Relaxed surfaces of AlMgF5 (C2/c)

Miller indices refer to the conventional cell with roughly a = 7.1 Å, b = 7.3 Å, c = 7.1 Å, beta = 120.0°. A slab's termination, or an adsorbate's site, needn't be the most stable one. Unless it was free, the lattice is the bulk crystal's, which may come from another functional.

A (100) slab with CO added as an adsorbate (6 Al, 1 C, 30 F, 6 Mg and 1 O atoms), relaxed in r2SCAN with the first 26 atoms held:
44
Lattice="6.9836 0 0 0 7.2966 0 0 0 22.9397" pbc="T T F"
F 2.895 0.146 5.877
F 6.387 7.151 5.877
F 1.186 2.049 6.643
F 4.678 5.247 6.643
Mg 4.627 0.018 6.664
F 5.122 2.046 6.679
F 1.63 5.25 6.679
Mg 1.135 7.279 6.664
F 3.203 3.371 7.228
Al 1.459 3.635 7.224
Al 4.951 3.662 7.224
F 6.695 3.926 7.228
F 3.626 0.113 8.407
F 0.134 7.184 8.407
F 1.545 3.551 8.977
F 5.036 3.746 8.977
F 6.729 1.789 10.097
F 3.237 5.508 10.097
Al 3.489 0 10.22
Al 6.981 0 10.22
F 1.743 0.315 10.22
Mg 3.489 3.648 10.22
Mg 6.981 3.648 10.22
F 5.235 6.982 10.22
F 3.74 1.789 10.343
F 0.249 5.508 10.343
F 2.014 3.564 11.47
F 5.259 3.774 11.49
F 6.839 0.11 12.045
F 3.424 7.176 12.011
F 0.206 3.392 13.013
Al 1.96 3.632 13.237
Al 5.443 3.656 13.231
F 1.775 5.354 13.401
F 2.202 1.932 13.497
F 3.714 3.885 13.509
Mg 2.29 7.262 13.644
F 5.381 2.049 13.841
Mg 5.808 7.296 13.772
F 5.781 5.214 13.872
F 4.012 7.137 14.532
F 0.562 0.105 14.598
C 1.605 3.649 15.493
O 1.433 3.664 16.599

A (100) slab (6 Al, 30 F and 6 Mg atoms), relaxed in r2SCAN with the first 26 atoms held:
42
Lattice="6.9836 0 0 0 7.2966 0 0 0 22.9397" pbc="T T F"
F 2.895 0.146 5.877
F 6.387 7.151 5.877
F 1.186 2.049 6.643
F 4.678 5.247 6.643
Mg 4.627 0.018 6.664
F 5.122 2.046 6.679
F 1.63 5.25 6.679
Mg 1.135 7.279 6.664
F 3.203 3.371 7.228
Al 1.459 3.635 7.224
Al 4.951 3.662 7.224
F 6.695 3.926 7.228
F 3.626 0.113 8.407
F 0.134 7.184 8.407
F 1.545 3.551 8.977
F 5.036 3.746 8.977
F 6.729 1.789 10.097
F 3.237 5.508 10.097
Al 3.489 0 10.22
Al 6.981 0 10.22
F 1.743 0.315 10.22
Mg 3.489 3.648 10.22
Mg 6.981 3.648 10.22
F 5.235 6.982 10.22
F 3.74 1.789 10.343
F 0.249 5.508 10.343
F 1.946 3.55 11.466
F 5.433 3.746 11.466
F 6.844 0.112 12.033
F 3.351 7.183 12.032
F 0.285 3.372 13.21
Al 2.03 3.632 13.218
Al 5.521 3.661 13.217
F 3.777 3.921 13.219
Mg 5.843 0.016 13.777
F 2.298 2.045 13.797
F 5.353 2.045 13.763
F 1.859 5.248 13.763
F 5.792 5.247 13.797
Mg 2.351 7.277 13.777
F 0.592 0.141 14.564
F 4.084 7.152 14.563
